Relaxed crystal structures

Ti5Mo3 (Pmm2), relaxed in r2SCAN:
{"group": "Pmm2", "cell": {"a": 3.176, "b": 6.358, "c": 6.476}, "sites": [["Ti", "1a", 0, 0, 0], ["Ti", "1a", 0, 0, 0.4574], ["Ti", "1b", 0, 0.5, 0.001], ["Ti", "2h", 0.5, 0.2653, 0.7213], ["Mo", "1b", 0, 0.5, 0.4736], ["Mo", "2h", 0.5, 0.2532, 0.2384]]}

Ti32Ga4Ge8As4O (Amm2), no spin, relaxed in r2SCAN:
{"group": "Amm2", "cell": {"a": 10.736, "b": 8.932, "c": 15.843}, "sites": [["O", "2a", 0, 0, 0.06], ["Ge", "2a", 0, 0, 0.1971], ["Ge", "2a", 0, 0, 0.661], ["Ge", "4d", 0, 0.2538, 0.42], ["Ti", "2a", 0, 0, 0.8284], ["Ti", "2a", 0, 0, 0.3514], ["Ti", "4d", 0, 0.2263, 0.0878], ["Ti", "4c", 0.1387, 0, 0.9823], ["Ti", "4c", 0.1253, 0, 0.503], ["Ti", "8f", 0.1254, 0.2466, 0.2494], ["Ti", "4c", 0.3801, 0, -0.0027], ["Ti", "4c", 0.3751, 0, 0.4992], ["Ti", "8f", 0.3756, 0.2493, 0.25], ["Ti", "4c", 0.252, 0, 0.1686], ["Ti", "4c", 0.2509, 0, 0.6666], ["Ti", "8f", 0.2513, 0.2487, 0.416], ["Ga", "8f", 0.2499, 0.2477, 0.0823], ["As", "4c", 0.2519, 0, 0.8296], ["As", "4c", 0.2512, 0, 0.334], ["Ge", "2b", 0.5, 0, 0.1652], ["Ge", "2b", 0.5, 0, 0.666], ["Ge", "4e", 0.5, 0.2497, 0.4192], ["Ti", "2b", 0.5, 0, 0.8327], ["Ti", "2b", 0.5, 0, 0.3332], ["Ti", "4e", 0.5, 0.2517, 0.0847]]}

Ti8GaGe2As (Pmm2), no spin, relaxed in r2SCAN:
{"group": "Pmm2", "cell": {"a": 5.353, "b": 4.498, "c": 7.772}, "sites": [["Ge", "1a", 0, 0, 0.3333], ["Ge", "1b", 0, 0.5, 0.8405], ["Ti", "1a", 0, 0, 0.6696], ["Ti", "1b", 0, 0.5, 0.1714], ["Ti", "2e", 0.2493, 0, 0.0018], ["Ti", "2f", 0.249, 0.5, 0.5049], ["Ti", "1c", 0.5, 0, 0.3376], ["Ti", "1d", 0.5, 0.5, 0.8357], ["Ga", "1d", 0.5, 0.5, 0.1705], ["As", "1c", 0.5, 0, 0.6704]]}

Ti15VSi8 (P-3m1), relaxed in r2SCAN:
{"group": "P-3m1", "cell": {"a": 8.83, "c": 5.275}, "sites": [["V", "1a", 0, 0, 0], ["Ti", "1b", 0, 0, 0.5], ["Ti", "3e", 0.5, 0, 0], ["Ti", "3f", 0.5, 0, 0.5], ["Ti", "6i", 0.1657, 0.8343, 0.7556], ["Ti", "2d", "1/3", "2/3", 0.2498], ["Si", "6i", 0.1665, 0.8335, 0.2517], ["Si", "2d", "1/3", "2/3", 0.7505]]}

Ti11MoSn6 (P-31m), relaxed in r2SCAN:
{"group": "P-31m", "cell": {"a": 8.163, "c": 5.648}, "sites": [["Mo", "1a", 0, 0, 0], ["Ti", "1b", 0, 0, 0.5], ["Ti", "2c", "1/3", "2/3", 0], ["Ti", "2d", "1/3", "2/3", 0.5], ["Ti", "6k", 0.3228, 0, 0.7839], ["Sn", "6k", 0.3418, 0, 0.2723]]}

Ti24Sn12O (P-62m), no spin, relaxed in r2SCAN:
{"group": "P-62m", "cell": {"a": 8.23, "c": 11.329}, "sites": [["O", "1a", 0, 0, 0], ["Ti", "3f", 0.2584, 0, 0], ["Sn", "3f", 0.6025, 0, 0], ["Ti", "2e", 0, 0, 0.1692], ["Ti", "2e", 0, 0, 0.3938], ["Ti", "4h", "1/3", "2/3", 0.1295], ["Ti", "4h", "1/3", "2/3", 0.3737], ["Sn", "6i", 0.3374, 0, 0.2484], ["Ti", "6i", 0.6708, 0, 0.2487], ["Ti", "3g", 0.3351, 0, 0.5], ["Sn", "3g", 0.6641, 0, 0.5]]}

Ti32Ge16O (P-6m2), no spin, relaxed in r2SCAN:
{"group": "P-6m2", "cell": {"a": 9.029, "c": 10.798}, "sites": [["O", "1a", 0, 0, 0], ["Ti", "3j", 0.1547, 0.8453, 0], ["Ti", "1e", "2/3", "1/3", 0], ["Ge", "3j", 0.8231, 0.1769, 0], ["Ge", "1c", "1/3", "2/3", 0], ["Ti", "2g", 0, 0, 0.1683], ["Ti", "2g", 0, 0, 0.3907], ["Ti", "6n", 0.4983, 0.5017, 0.1242], ["Ti", "6n", 0.5, 0.5, 0.3738], ["Ge", "6n", 0.1673, 0.8327, 0.2505], ["Ge", "2i", "2/3", "1/3", 0.251], ["Ti", "6n", 0.8322, 0.1678, 0.2491], ["Ti", "2h", "1/3", "2/3", 0.2526], ["Ti", "3k", 0.169, 0.831, 0.5], ["Ti", "1f", "2/3", "1/3", 0.5], ["Ge", "3k", 0.8324, 0.1676, 0.5], ["Ge", "1d", "1/3", "2/3", 0.5]]}

Ti24Ga6Ge6O (P-62m), no spin, relaxed in r2SCAN:
{"group": "P-62m", "cell": {"a": 7.807, "c": 10.937}, "sites": [["O", "1a", 0, 0, 0], ["Ti", "3f", 0.2827, 0, 0], ["Ga", "3f", 0.6158, 0, 0], ["Ti", "2e", 0, 0, 0.1698], ["Ti", "2e", 0, 0, 0.3881], ["Ti", "4h", "1/3", "2/3", 0.1251], ["Ti", "4h", "1/3", "2/3", 0.3711], ["Ge", "6i", 0.3333, 0, 0.2511], ["Ti", "6i", 0.6646, 0, 0.2529], ["Ti", "3g", 0.3374, 0, 0.5], ["Ga", "3g", 0.666, 0, 0.5]]}
